Relaxed surfaces of TbGeBi (Cmcm)

Miller indices refer to the conventional cell with roughly a = 4.4 Å, b = 16.2 Å, c = 4.1 Å. A slab's termination, or an adsorbate's site, needn't be the most stable one. Unless it was free, the lattice is the bulk crystal's, which may come from another functional.

A (010) slab (4 Bi, 4 Ge and 4 Tb atoms), relaxed in r2SCAN+rVV10:
12
Lattice="4.1371 0 0 0 4.4359 0 0 0 31.766" pbc="T T F"
Bi 2.745 0.009 8.418
Tb 0.679 2.227 10.118
Ge 2.747 0.009 11.091
Ge 0.679 0.009 12.601
Tb 2.746 2.227 13.326
Bi 2.745 0.009 15.853
Bi 0.676 2.227 15.941
Tb 0.676 0.009 18.468
Ge 2.743 2.227 19.194
Ge 0.675 2.227 20.704
Tb 2.743 0.009 21.677
Bi 0.677 2.227 23.377

A (021) slab (8 Bi, 8 Ge and 8 Tb atoms), relaxed in r2SCAN+rVV10 with the first 10 atoms held:
24
Lattice="4.4359 0 0 2.2179 9.2276 0 0 0 29.0519" pbc="T T F"
Bi 4.436 0.49 11.777
Tb 2.218 6.45 12.452
Tb 2.218 2.731 12.902
Bi 4.436 8.691 13.577
Ge 4.436 4.854 13.966
Ge 4.436 2.473 15.086
Bi 2.218 7.863 15.475
Tb 2.218 4.595 16.15
Tb 2.218 0.877 16.6
Bi 4.436 6.837 17.275
Bi 4.436 3.241 7.471
Ge 4.436 6.08 7.954
Tb 2.218 7.974 9.004
Bi 2.218 1.392 9.414
Tb 2.218 4.502 9.453
Ge 4.436 6.552 10.428
Ge 4.436 4.235 11.508
Ge 4.436 3.091 17.544
Ge 4.436 0.774 18.624
Tb 2.218 2.824 19.599
Bi 2.218 5.934 19.638
Tb 4.436 8.58 20.048
Ge 4.436 1.247 21.097
Bi 4.436 4.085 21.58

A (131) slab (10 Bi, 10 Ge and 10 Tb atoms), relaxed in r2SCAN+rVV10:
30
Lattice="6.0657 0 0 1.1996 9.4142 0 0 0 26.5245" pbc="T T F"
Bi 4.427 0.913 7.256
Ge 4.112 6.446 7.848
Bi 1.358 0.987 7.856
Tb 5.612 3.817 8.178
Tb 1.084 7.247 8.233
Ge 2.585 4.542 8.378
Bi 5.568 9.133 10.251
Tb 2.755 2.479 10.54
Ge 1.177 5.276 10.489
Bi 2.54 8.924 10.577
Tb 4.148 5.974 10.832
Ge 5.8 3.191 11.005
Ge 4.357 3.924 13.039
Bi 5.78 7.638 13.024
Tb 6.014 1.104 13.102
Tb 1.318 4.599 13.422
Ge 2.976 1.779 13.486
Bi 2.753 7.479 13.5
Ge 1.533 2.512 15.519
Tb 4.384 9.143 15.693
Bi 5.993 6.193 15.947
Ge 0.09 0.427 16.036
Tb 4.578 3.223 15.984
Bi 2.964 5.984 16.273
Ge 4.747 1.16 18.146
Tb 1.721 1.886 18.346
Tb 1.382 7.869 18.291
Bi 5.974 4.716 18.669
Ge 4.42 8.671 18.676
Bi 2.906 4.79 19.268

A (001) slab (16 Bi, 16 Ge and 16 Tb atoms), relaxed in r2SCAN+rVV10 with the first 18 atoms held:
48
Lattice="4.4359 0 0 0 16.4964 0 0 0 31.9282" pbc="T T F"
Tb 0 1.561 13.896
Bi 2.218 4.069 13.896
Ge 0 7.435 13.896
Tb 2.218 9.809 13.896
Bi 0 12.317 13.896
Ge 2.218 15.683 13.896
Ge 2.218 0.813 15.964
Bi 0 4.179 15.964
Tb 2.218 6.687 15.964
Ge 0 9.061 15.964
Bi 2.218 12.427 15.964
Tb 0 14.935 15.964
Tb 0 1.561 18.033
Bi 2.218 4.069 18.033
Ge 0 7.435 18.033
Tb 2.218 9.809 18.033
Bi 0 12.317 18.033
Ge 2.218 15.683 18.033
Bi 2.218 12.781 7.145
Tb 0 15.212 8.025
Ge 2.218 0.869 8.064
Bi 2.218 3.649 8.906
Bi 0 12.301 9.286
Ge 0 7.731 9.895
Tb 2.218 9.727 9.869
Ge 2.218 15.711 10.007
Tb 0 1.472 10.067
Bi 0 4.232 11.387
Bi 2.218 12.358 11.689
Tb 2.218 6.7 11.873
Tb 0 14.842 11.915
Ge 2.218 0.809 11.984
Ge 0 9.074 11.955
Ge 0 9.058 19.944
Ge 2.218 0.826 19.974
Tb 2.218 6.594 20.013
Tb 0 14.948 20.055
Bi 0 4.11 20.24
Bi 2.218 12.48 20.542
Ge 0 7.463 21.921
Tb 2.218 9.72 21.862
Ge 2.218 15.979 22.033
Tb 0 1.479 22.06
Bi 2.218 4.052 22.642
Bi 0 11.897 23.023
Tb 2.218 6.964 23.904
Ge 0 9.117 23.864
Bi 0 4.533 24.783
